Relaxed structures from a DFT study of Rh substituting for Al at the asymmetric 52.2° grain boundary (3 -4 0)/(2 -11 10) (Σ75) in CsCl-type RhAl

They can include metastable forms and reference structures, such as a clean host or a free molecule. Learned potentials proposed many of the starting structures, and made any amorphous part.

A form of the boundary (Al153Rh161), relaxed in r2SCAN:
314
Lattice="8.9356 0 -0.0088 -2.9785 14.8927 -0.0021 -7.9988 13.6059 31.97" pbc="T T T"
Rh 0 0 0
Rh 2.976 14.892 0.01
Al -1.466 12.811 0.299
Al 1.512 12.813 0.304
Al 4.49 12.811 0.309
Rh 0.031 10.73 0.561
Rh 3.008 10.721 0.576
Rh 5.986 10.72 0.573
Al -1.474 8.63 0.862
Al 1.507 8.629 0.857
Al 4.485 8.627 0.863
Rh 5.946 6.549 1.213
Rh -0.015 6.553 1.2
Rh 2.969 6.555 1.202
Al 1.445 4.469 1.508
Al 4.446 4.468 1.523
Al 7.414 4.466 1.523
Rh -0.032 2.376 1.77
Rh 2.947 2.377 1.772
Rh 5.923 2.367 1.791
Al -1.484 15.175 2.077
Al 1.459 15.182 2.102
Al 4.474 15.175 2.102
Rh -2.95 13.091 2.377
Rh 0.025 13.105 2.369
Rh 3.002 13.108 2.388
Al -1.457 11.021 2.653
Al 1.55 11.022 2.656
Al 4.508 11.023 2.67
Rh 0.037 8.923 2.896
Rh 3.015 8.915 2.932
Rh 5.983 8.919 2.922
Al 1.461 6.829 3.341
Al -1.505 6.825 3.377
Al 4.454 6.83 3.368
Rh 2.916 4.761 3.527
Rh -0.054 4.758 3.565
Rh 5.914 4.754 3.591
Al 1.409 2.649 3.866
Al 4.407 2.68 3.899
Al 7.37 2.683 3.88
Rh -2.976 15.447 4.105
Rh -0.017 15.47 4.148
Rh 2.941 15.468 4.149
Rh 0.081 11.312 4.645
Al -1.439 13.427 4.577
Al 1.548 13.395 4.565
Al 4.534 13.372 4.562
Rh -2.905 11.313 4.709
Rh 3.068 11.326 4.729
Al -1.383 9.182 4.947
Al 1.575 9.186 4.956
Al 4.538 9.196 4.999
Rh -0.012 7.084 5.386
Rh 2.951 7.099 5.409
Rh 5.937 7.112 5.409
Al 1.399 5.079 5.735
Al 4.324 5.067 5.675
Rh -0.122 2.974 5.845
Rh 2.799 3.022 5.82
Al -1.566 5.092 5.894
Rh 5.799 3.013 5.995
Al 4.469 15.694 6.037
Al 1.397 15.722 6.256
Rh 0.126 13.586 6.623
Rh -2.864 13.662 6.631
Al -1.289 11.506 6.742
Rh 3.086 13.678 6.694
Al 1.604 11.532 6.842
Rh -2.763 9.43 6.875
Rh 0.172 9.473 6.857
Rh 3.114 9.514 6.953
Al 4.697 11.528 7.03
Al -1.073 15.49 7.579
Al 4.071 7.432 7.928
Al -1.867 18.192 7.999
Rh 2.584 5.385 8.053
Al 0.01 6.235 8.103
Rh -3.404 16.196 8.052
Al 3.1 16.752 8.128
Rh 0.681 17.403 8.142
Rh -1.416 4.014 8.217
Al 5.091 4.63 8.255
Rh -2.486 6.808 8.439
Rh 1.472 8.158 8.786
Al -1.167 9.001 8.87
Rh -2.246 11.691 8.863
Al 1.864 13.22 9.029
Rh 5.126 9.523 9.162
Al 2.778 10.317 9.205
Rh 0.43 11.085 9.159
Rh 4.195 12.354 9.417
Al -2.987 14.19 9.405
Rh -0.52 13.721 9.561
Rh 3.486 15.066 9.826
Al 1.01 15.74 9.859
Rh -1.417 16.532 9.994
Al -3.949 17.245 10.148
Al 0.003 18.648 10.183
Rh 0.524 4.452 10.279
Rh 2.508 17.912 10.258
Al -1.992 5.155 10.359
Rh 4.436 5.809 10.483
Al 1.981 6.488 10.494
Rh -0.543 7.196 10.695
Al -3.051 7.861 10.772
Rh 3.354 8.545 11.03
Al 0.886 9.295 10.966
Rh -1.612 9.99 11.147
Al 4.856 10.711 11.255
Rh 2.349 11.392 11.407
Al -0.115 12.062 11.393
Rh -2.562 12.755 11.559
Al 3.921 13.429 11.657
Rh 1.456 14.131 11.756
Al -1.017 14.809 11.781
Rh -3.468 15.536 11.95
Al 2.971 16.193 12.026
Rh 0.49 16.936 12.157
Al -1.989 17.637 12.188
Rh -4.473 18.345 12.35
Al 1.952 19.044 12.401
Rh -0.527 19.722 12.493
Al -0.029 5.524 12.571
Rh -2.522 6.209 12.704
Al 3.918 6.893 12.787
Rh 1.405 7.58 12.918
Al -1.059 8.297 12.964
Rh -3.542 8.972 13.144
Al 2.894 9.672 13.194
Rh 0.412 10.363 13.324
Al -2.058 11.067 13.407
Rh -4.541 11.753 13.555
Al 1.914 12.457 13.63
Rh -0.546 13.146 13.724
Al -3.014 13.836 13.796
Rh 3.441 14.54 13.923
Al 0.959 15.232 13.982
Rh -1.51 15.933 14.104
Al -3.987 16.628 14.185
Rh 2.464 17.333 14.302
Al -0.029 18.026 14.384
Rh -2.504 18.723 14.497
Al -4.993 19.421 14.6
Rh 1.453 20.11 14.687
Al -1.041 20.804 14.779
Rh -0.549 6.601 14.897
Al -3.024 7.295 14.991
Rh 3.419 7.983 15.097
Al 0.933 8.674 15.184
Rh -1.548 9.372 15.308
Al -4.031 10.062 15.401
Rh 2.413 10.759 15.502
Al -0.062 11.456 15.596
Rh -2.542 12.153 15.704
Al -5.017 12.846 15.806
Rh 1.439 13.55 15.897
Al -1.037 14.244 15.981
Rh -3.512 14.938 16.076
Al 2.944 15.642 16.167
Rh 0.469 16.334 16.269
Al -2.011 17.031 16.378
Rh -4.486 17.729 16.472
Al 1.957 18.425 16.573
Rh -0.525 19.116 16.665
Al -3.006 19.814 16.789
Rh -5.493 20.505 16.877
Al 0.951 21.193 16.982
Rh -1.524 21.887 17.076
Al -1.033 7.683 17.195
Rh -3.526 8.378 17.287
Al 2.92 9.067 17.374
Rh 0.431 9.765 17.477
Al -2.044 10.462 17.589
Rh -4.538 11.155 17.671
Al 1.914 11.86 17.788
Rh -0.563 12.555 17.869
Al -3.032 13.256 17.992
Rh -5.515 13.948 18.05
Al 0.94 14.652 18.178
Rh -1.528 15.342 18.249
Al -3.988 16.031 18.344
Rh 2.468 16.735 18.418
Al -0.015 17.421 18.567
Rh -2.485 18.124 18.649
Al -4.968 18.816 18.779
Rh 1.469 19.515 18.83
Al -1.014 20.191 19.009
Rh -3.479 20.908 19.055
Al -5.991 21.595 19.186
Rh 0.449 22.278 19.269
Al -2.044 22.964 19.402
Rh -1.547 8.766 19.481
Al -4.025 9.444 19.572
Rh 2.4 10.143 19.623
Al -0.084 10.85 19.785
Rh -2.563 11.552 19.817
Al -5.044 12.294 19.947
Rh 1.394 12.951 20.023
Al -1.056 13.679 20.193
Rh -3.529 14.357 20.218
Al -5.994 15.059 20.316
Rh 0.489 15.733 20.415
Al -1.959 16.426 20.58
Rh -4.422 17.096 20.566
Al -6.93 17.776 20.718
Rh -0.461 18.498 20.827
Rh -5.427 19.943 20.943
Al -2.959 19.193 21.007
Al 0.977 20.627 21.201
Rh -1.531 21.292 21.278
Al -4.055 22 21.48
Rh -6.509 22.679 21.49
Al -0.081 23.332 21.614
Rh -4.581 10.575 21.716
Rh -2.597 24.036 21.695
Al -2.076 9.839 21.791
Al 1.876 11.242 21.825
Rh -0.656 11.956 21.979
Al -3.083 12.747 22.115
Rh -5.559 13.422 22.148
Rh -1.554 14.767 22.413
Al 0.914 14.297 22.568
Rh -6.268 16.134 22.556
Rh -2.503 17.403 22.814
Al -4.851 18.171 22.768
Rh -7.199 18.965 22.812
Al -3.937 15.268 22.945
Rh 0.173 16.796 23.11
Al -0.906 19.486 23.104
Rh -3.545 20.33 23.187
Rh 0.413 21.679 23.535
Al -7.164 23.857 23.718
Rh -2.754 11.085 23.831
Al -5.173 11.736 23.845
Rh -0.657 24.473 23.757
Rh 1.331 12.292 23.921
Al -2.083 22.253 23.87
Rh -4.657 23.103 23.92
Al -0.206 10.295 23.975
Al -6.145 21.055 24.045
Al -1 12.998 24.395
Al -6.771 16.96 24.943
Rh -5.188 18.973 25.02
Al -3.678 16.956 25.131
Rh -2.245 19.015 25.117
Rh 0.69 19.058 25.099
Al -0.784 16.982 25.231
Rh -5.16 14.81 25.28
Rh 0.791 14.826 25.342
Rh -2.199 14.902 25.351
Al -3.47 12.766 25.717
Al -6.542 12.794 25.936
Rh -7.872 25.474 25.978
Al -0.507 23.395 26.079
Rh -1.951 25.513 26.128
Al -3.472 23.409 26.239
Rh -4.872 25.466 26.154
Al -6.398 23.42 26.298
Rh -8.01 21.376 26.565
Rh -5.025 21.389 26.564
Rh -2.061 21.404 26.587
Al -6.611 19.292 26.974
Al -3.648 19.301 27.017
Al -0.69 19.306 27.026
Rh -5.141 17.162 27.245
Rh -2.154 17.176 27.328
Rh 0.832 17.175 27.264
Al -6.608 15.116 27.411
Al -3.621 15.093 27.408
Al -0.634 15.061 27.397
Rh -5.014 13.02 27.824
Rh -2.056 13.017 27.825
Rh 0.903 13.04 27.868
Al -9.443 25.805 28.093
Al -6.481 25.808 28.075
Al -3.483 25.839 28.108
Rh -7.987 23.733 28.382
Rh -4.99 23.726 28.446
Rh -2.019 23.73 28.409
Al -6.527 21.658 28.605
Al -3.534 21.659 28.632
Al -0.568 21.663 28.597
Rh -5.089 19.572 29.041
Rh -8.056 19.569 29.051
Rh -2.11 19.564 29.077
Al -6.581 17.465 29.304
Al -3.624 17.466 29.318
Al -0.617 17.467 29.321
Rh -5.075 15.38 29.585
Rh -2.098 15.383 29.605
Rh 0.876 15.396 29.596
Al -6.547 13.312 29.871
Al -3.532 13.306 29.872
Al -0.589 13.313 29.896
Rh -7.996 26.121 30.182
Rh -5.021 26.111 30.202
Rh -2.041 26.112 30.204
Al -9.487 24.022 30.451
Al -6.519 24.02 30.451
Al -3.518 24.019 30.465
Rh -8.02 21.939 30.761
Rh -5.042 21.933 30.772
Rh -2.058 21.935 30.774
Al -6.558 19.861 31.11
Al -3.58 19.859 31.117
Al -0.599 19.857 31.112
Rh -8.059 17.768 31.401
Rh -5.081 17.767 31.397
Rh -2.104 17.758 31.412
Al -6.563 15.677 31.665
Al -3.585 15.675 31.67
Al -0.608 15.676 31.674
Rh -8.028 28.488 31.961

A form of the boundary (Al155Rh163), relaxed in r2SCAN:
318
Lattice="8.9356 0 -0.0062 -2.9785 14.8927 -0.0078 -5.0124 0.9979 32.3829" pbc="T T T"
Rh 0 0 0
Rh 2.979 -0.001 0.013
Rh 2.956 14.872 -0.01
Al -1.484 12.808 0.274
Al 1.496 12.809 0.271
Al 4.472 12.808 0.269
Rh 0.005 10.727 0.587
Rh 2.982 10.726 0.584
Rh 5.96 10.724 0.579
Al -1.493 8.64 0.902
Al 1.484 8.64 0.905
Al 4.466 8.639 0.9
Rh -0.01 6.544 1.188
Rh 2.965 6.546 1.175
Rh 5.946 6.552 1.17
Al 1.478 4.453 1.49
Al 4.456 4.454 1.492
Al 7.433 4.455 1.485
Rh 0.001 2.382 1.803
Rh 2.982 2.378 1.807
Rh 5.959 2.374 1.809
Al 1.495 0.3 2.101
Al 4.5 0.298 2.106
Al 7.456 0.3 2.106
Rh 0.022 13.094 2.349
Rh -2.969 13.098 2.354
Rh 3.003 13.102 2.351
Al -1.508 11.008 2.679
Al 1.502 11.009 2.682
Al 4.48 11.005 2.669
Rh -0.016 8.937 2.963
Rh 2.963 8.929 2.959
Rh 5.939 8.936 2.952
Al -1.514 6.857 3.27
Al 1.455 6.856 3.275
Al 4.425 6.854 3.257
Rh -0.029 4.75 3.549
Rh 2.938 4.752 3.544
Rh 5.937 4.75 3.527
Al 7.475 2.649 3.962
Al 1.496 2.661 3.978
Al 4.483 2.657 3.981
Rh 3.02 0.583 4.133
Rh 0.026 0.579 4.159
Rh 6.011 0.581 4.195
Al -1.442 13.383 4.407
Al 1.57 13.388 4.44
Al 4.5 13.378 4.476
Rh -0.003 11.284 4.703
Rh 3 11.277 4.7
Rh 5.954 11.292 4.72
Al 1.465 9.222 5.149
Al -1.55 9.254 5.14
Rh 5.887 7.184 5.249
Al 4.416 9.263 5.16
Rh -0.063 7.183 5.307
Rh 2.903 7.178 5.306
Al -1.549 5.025 5.613
Al 1.369 5.034 5.634
Al 4.406 5.015 5.551
Rh 3.016 2.936 6.045
Rh 5.998 2.922 6.008
Rh 0.017 2.95 6.009
Al 1.606 0.848 6.237
Al 4.543 0.853 6.335
Rh -2.843 13.616 6.403
Rh 0.095 13.656 6.391
Rh 3.092 13.625 6.531
Al 7.564 0.872 6.61
Al 1.552 11.5 6.672
Al -1.519 11.559 6.859
Rh -0.081 9.587 7.188
Rh 5.823 9.609 7.25
Rh 5.767 5.427 7.448
Al 4.362 7.432 7.378
Al -1.685 7.552 7.4
Rh 2.94 9.509 7.355
Rh 2.858 5.363 7.475
Rh -0.242 5.511 7.627
Al 1.333 7.46 7.561
Al 4.319 11.758 7.841
Al 4.811 2.975 8.301
Rh 0.713 1.332 8.374
Al -1.226 13.718 8.495
Rh 1.276 12.755 8.622
Rh 3.41 0.744 8.658
Rh -3.816 14.041 8.756
Al 2.744 14.737 8.755
Rh 7.093 1.91 8.981
Al 0.022 3.681 9.161
Rh 2.483 3.303 9.251
Rh 6.575 4.57 9.634
Al 4.091 5.356 9.565
Rh 5.569 7.475 9.633
Al -1.926 9.618 9.592
Rh 1.509 6.009 9.729
Al -0.921 6.636 9.783
Al 2.986 8.122 9.754
Rh 0.498 8.798 9.889
Rh 4.448 10.21 9.971
Al 1.961 10.836 9.976
Rh -0.597 11.641 10.288
Al -3.069 12.297 10.356
Rh 3.339 12.956 10.59
Al 0.839 13.821 10.7
Rh -1.639 14.446 10.774
Al -4.111 15.157 10.863
Rh 5.33 0.926 11.02
Al 2.894 1.618 11.008
Rh 0.434 2.256 11.215
Al -2.014 2.921 11.336
Rh 4.462 3.678 11.423
Al 1.984 4.321 11.471
Rh -0.469 5.029 11.685
Al 5.966 5.788 11.66
Rh 3.493 6.477 11.764
Al 0.98 7.167 11.831
Rh -1.501 7.859 11.937
Al 4.961 8.547 11.9
Rh 2.461 9.234 12.081
Al -0.038 9.941 12.095
Rh -2.538 10.602 12.251
Al 3.926 11.28 12.316
Rh 1.422 11.993 12.508
Al -1.066 12.689 12.542
Rh -3.55 13.389 12.727
Al 2.902 14.083 12.784
Al 0.924 0.591 13.046
Rh 0.407 14.797 12.958
Rh -1.551 1.272 13.191
Al 4.909 1.986 13.259
Rh 2.449 2.676 13.373
Al -0.021 3.351 13.462
Rh -2.507 4.069 13.592
Al 3.955 4.768 13.623
Rh 1.493 5.467 13.764
Al -1.011 6.169 13.826
Rh 5.44 6.857 13.927
Al 2.955 7.555 13.997
Rh 0.471 8.246 14.105
Al -2.023 8.937 14.172
Rh 4.43 9.618 14.265
Al 1.943 10.319 14.353
Rh -0.553 11.002 14.467
Al -3.023 11.689 14.54
Rh 3.431 12.39 14.675
Al 0.945 13.077 14.76
Rh -1.54 13.78 14.893
Al -4.017 14.47 15.003
Rh 2.434 15.176 15.108
Al 2.935 0.992 15.22
Rh 0.46 1.684 15.337
Al -2.024 2.388 15.441
Rh 4.434 3.085 15.536
Al 1.959 3.781 15.633
Rh -0.517 4.471 15.738
Al -3.008 5.168 15.838
Rh 3.455 5.86 15.926
Al 0.967 6.548 16.01
Rh -1.523 7.241 16.106
Al 4.929 7.935 16.19
Rh 2.445 8.628 16.28
Al -0.044 9.321 16.377
Rh -2.533 10.009 16.461
Al 3.93 10.701 16.548
Rh 1.44 11.398 16.648
Al -1.036 12.088 16.753
Rh -3.512 12.784 16.85
Al 2.946 13.481 16.945
Rh 0.462 14.186 17.049
Al -2.012 14.877 17.166
Rh -1.512 0.693 17.278
Al 4.939 1.399 17.383
Rh 2.462 2.09 17.493
Al -0.023 2.793 17.627
Rh -2.508 3.479 17.711
Al 3.945 4.18 17.846
Rh 1.475 4.867 17.919
Al -1.021 5.55 18.033
Rh -3.508 6.251 18.121
Al 2.945 6.932 18.214
Rh 0.451 7.623 18.281
Al -2.032 8.314 18.39
Rh -4.518 9.012 18.459
Al 1.933 9.701 18.56
Rh -0.571 10.402 18.622
Al -3.033 11.101 18.763
Rh 3.429 11.8 18.794
Al 0.943 12.518 18.925
Rh -1.527 13.193 19.013
Al -3.987 13.883 19.128
Rh 2.473 14.597 19.195
Al -0.001 15.278 19.341
Rh 0.515 1.072 19.428
Al -1.979 1.786 19.603
Rh 4.472 2.48 19.659
Al 1.988 3.18 19.844
Rh -0.499 3.876 19.878
Al -3.003 4.589 20.07
Rh 3.461 5.267 20.136
Al 0.961 5.928 20.291
Rh -1.539 6.636 20.305
Rh 2.423 8.01 20.45
Al -4.039 7.322 20.486
Al -0.058 8.702 20.555
Rh -2.571 9.392 20.622
Al -5.044 10.081 20.726
Rh 1.391 10.84 20.701
Al -1.062 11.548 20.915
Rh -3.54 12.191 20.963
Al 2.936 12.948 21.05
Rh 0.488 13.613 21.171
Al -1.971 14.252 21.378
Rh -4.408 14.943 21.366
Al 5.034 0.712 21.523
Rh 2.561 1.423 21.612
Al 0.083 2.048 21.686
Rh -2.417 2.913 21.797
Al 3.991 3.572 22.03
Rh 1.519 4.229 22.099
Al -1.039 5.033 22.411
Rh -3.525 5.659 22.415
Rh 0.424 7.071 22.497
Al -2.064 7.747 22.632
Al 1.843 9.233 22.603
Rh -0.587 9.86 22.657
Rh 3.283 11.299 22.746
Al 2.848 6.251 22.794
Rh -4.647 8.394 22.753
Al -3.169 10.513 22.821
Rh -1.561 12.566 23.135
Al 0.901 12.188 23.226
Rh -6.17 13.959 23.405
Al -1.822 1.133 23.631
Rh 4.739 1.828 23.63
Rh -2.487 15.125 23.728
Rh -0.354 3.114 23.764
Al 2.148 2.151 23.891
Rh 0.209 14.537 24.012
Al -3.889 12.894 24.085
Al -3.396 4.111 24.545
Al -0.411 8.41 24.826
Rh 1.164 10.358 24.759
Rh -4.845 10.443 24.938
Rh -1.936 10.506 24.912
Rh -2.018 6.36 25.032
Al 2.608 8.318 24.986
Al -3.44 8.437 25.008
Rh -4.901 6.26 25.136
Rh 1.003 6.282 25.198
Al 2.441 4.31 25.527
Al -0.63 4.369 25.715
Al -6.642 14.997 25.776
Rh -2.17 2.244 25.856
Rh 0.827 2.213 25.996
Rh 3.765 2.253 25.983
Al -3.621 15.016 26.051
Al -0.683 15.021 26.149
Rh -2.094 12.933 26.341
Rh -5.076 12.947 26.378
Rh 0.905 12.919 26.378
Al -0.447 10.835 26.753
Al 2.471 10.844 26.773
Al -3.484 10.854 26.835
Rh -4.965 8.685 27.137
Rh -1.981 8.691 27.081
Rh 0.985 8.686 27.08
Al -3.494 6.606 27.226
Al -0.543 6.647 27.237
Al 2.473 6.615 27.246
Rh -2.078 4.593 27.686
Rh 0.925 4.585 27.683
Rh 3.904 4.577 27.66
Al -3.578 2.491 27.91
Al -0.648 2.481 27.946
Al 2.364 2.486 27.979
Rh -5.089 15.288 28.191
Rh 0.896 15.29 28.227
Rh -2.098 15.286 28.253
Al -6.552 13.22 28.425
Al -3.56 13.212 28.405
Al -0.574 13.208 28.408
Rh -2.016 11.117 28.843
Rh 0.951 11.119 28.837
Rh -5.014 11.119 28.859
Al -3.503 9.015 29.129
Al -0.533 9.013 29.111
Al 2.437 9.012 29.117
Rh -5.017 6.933 29.435
Rh -2.041 6.94 29.427
Rh 0.938 6.932 29.423
Al -3.558 4.864 29.717
Al -0.58 4.86 29.705
Al 2.431 4.861 29.707
Rh -2.081 2.767 30.035
Rh 0.9 2.775 30.037
Rh 3.892 2.771 30.032
Al -6.534 15.569 30.281
Al -3.578 15.571 30.28
Al -0.573 15.569 30.286
Rh -5.037 13.496 30.577
Rh -2.059 13.491 30.579
Rh 0.921 13.488 30.584
Al -6.511 11.414 30.901
Al -3.534 11.415 30.895
Al -0.555 11.416 30.896
Rh -5.023 9.317 31.217
Rh -2.043 9.323 31.211
Rh 0.932 9.325 31.198
Al -3.544 7.23 31.486
Al -0.562 7.229 31.481
Al 2.415 7.229 31.484
Rh -5.038 5.145 31.807
Rh -2.06 5.143 31.803
Rh 0.917 5.142 31.799
Al -3.55 3.061 32.117
Al -0.574 3.06 32.116
Al 2.406 3.061 32.112
